Relaxed structures from a DFT study of the reaction Co* + Al(CH3)3(g) → [1 Al in Co's place, with 1 CH3 adsorbed]* + Co(CH3)2(g) at a top Co atom (originally bonded to 5 O) on bare CoO(100)

They can include metastable forms and reference structures, such as a clean host or a free molecule. Learned potentials proposed many of the starting structures, and made any amorphous part.

A slab (AlCCo63H3O64, net moment 3 μB), relaxed in r2SCAN+rVV10 with the first 32 atoms held:
132
Lattice="11.9444 0 0 2.9861 11.9028 0 0 0 25" pbc="T T F"
Co 1.493 1.45 6.023
Co 4.479 1.45 6.024
Co 7.465 1.45 6.023
Co 10.451 1.45 6.024
O 2.986 2.96 6
O 5.972 2.96 6
O 8.958 2.96 6
O 11.944 2.96 6
Co 1.493 4.425 6.023
Co 4.479 4.425 6.024
Co 7.465 4.425 6.024
Co 10.452 4.425 6.024
O 2.986 5.935 6
O 5.972 5.935 6
O 8.958 5.935 6
O 11.944 5.935 6
Co 4.479 7.401 6.023
Co 7.465 7.401 6.024
Co 10.451 7.401 6.024
Co 13.438 7.401 6.024
O 2.986 8.911 6
O 5.972 8.911 6
O 8.958 8.911 6
O 11.944 8.911 6
Co 4.479 10.377 6.023
Co 7.465 10.377 6.024
Co 10.451 10.377 6.023
Co 13.438 10.377 6.024
O 2.986 11.887 6
O 5.972 11.887 6
O 8.958 11.887 6
O 11.944 11.887 6
Co 2.987 0.023 8.099
Co 5.972 0.023 8.099
Co 8.958 0.024 8.098
Co 11.945 0.023 8.1
O 1.494 1.516 8.116
O 4.48 1.516 8.117
O 7.465 1.515 8.118
O 10.453 1.516 8.118
Co 2.986 2.997 8.1
Co 5.971 3.001 8.1
Co 8.959 2.997 8.1
Co 11.946 3 8.1
O 1.505 4.503 8.122
O 4.466 4.502 8.123
O 7.465 4.488 8.118
O 10.45 4.489 8.118
Co 2.986 5.979 8.12
Co 5.975 5.975 8.097
Co 8.958 5.973 8.101
Co 11.941 5.975 8.097
O 4.466 7.453 8.126
O 7.466 7.467 8.116
O 10.448 7.467 8.115
O 13.449 7.453 8.126
Co 5.97 8.948 8.1
Co 11.946 8.948 8.1
Co 2.986 8.956 8.095
Co 8.958 8.951 8.099
O 4.484 10.443 8.114
O 7.466 10.441 8.119
O 10.451 10.441 8.118
O 13.434 10.442 8.114
O 2.986 0.027 10.208
O 5.971 0.03 10.207
O 8.96 0.026 10.206
O 11.947 0.032 10.209
Co 1.493 1.518 10.225
Co 4.479 1.519 10.225
Co 7.466 1.518 10.226
Co 10.452 1.517 10.227
O 2.986 2.995 10.202
O 5.972 3.002 10.203
O 8.959 3.005 10.209
O 11.946 3 10.204
Co 1.503 4.506 10.218
Co 4.469 4.506 10.218
Co 7.465 4.492 10.227
Co 10.452 4.491 10.227
O 5.983 5.975 10.196
O 8.957 5.977 10.212
O 11.932 5.974 10.195
Co 4.462 7.465 10.222
Co 7.466 7.47 10.224
Co 10.45 7.469 10.224
Co 13.454 7.464 10.222
O 5.972 8.95 10.202
O 11.944 8.948 10.201
O 2.986 8.975 10.189
O 8.958 8.954 10.209
Co 4.481 10.445 10.224
Co 7.465 10.445 10.225
Co 10.452 10.445 10.225
Co 13.436 10.445 10.223
O 2.986 5.989 10.409
Co 2.987 0.088 12.303
Co 5.974 0.094 12.302
Co 8.959 0.084 12.301
Co 11.943 0.08 12.302
O 10.454 1.55 12.322
O 1.491 1.56 12.328
O 4.482 1.569 12.327
O 7.464 1.559 12.321
Co 2.986 3.063 12.305
Co 5.955 3.079 12.289
Co 8.958 3.06 12.307
Co 11.962 3.072 12.289
O 7.458 4.529 12.33
O 10.459 4.523 12.33
O 1.553 4.579 12.271
O 4.421 4.584 12.271
Co 5.974 6.041 12.287
Co 8.958 6.042 12.308
Co 11.943 6.037 12.286
O 4.42 7.442 12.268
O 13.497 7.438 12.267
O 7.458 7.514 12.327
O 10.458 7.51 12.326
Co 2.986 8.999 12.287
Co 5.969 9.006 12.289
Co 8.958 9.022 12.303
Co 11.947 9.002 12.287
O 4.483 10.469 12.324
O 7.464 10.49 12.322
O 10.453 10.484 12.321
O 13.433 10.464 12.323
Al 2.986 6.022 12.497
C 2.986 6.053 14.49
H 2.11 5.557 14.925
H 3.866 5.562 14.925
H 2.983 7.079 14.878
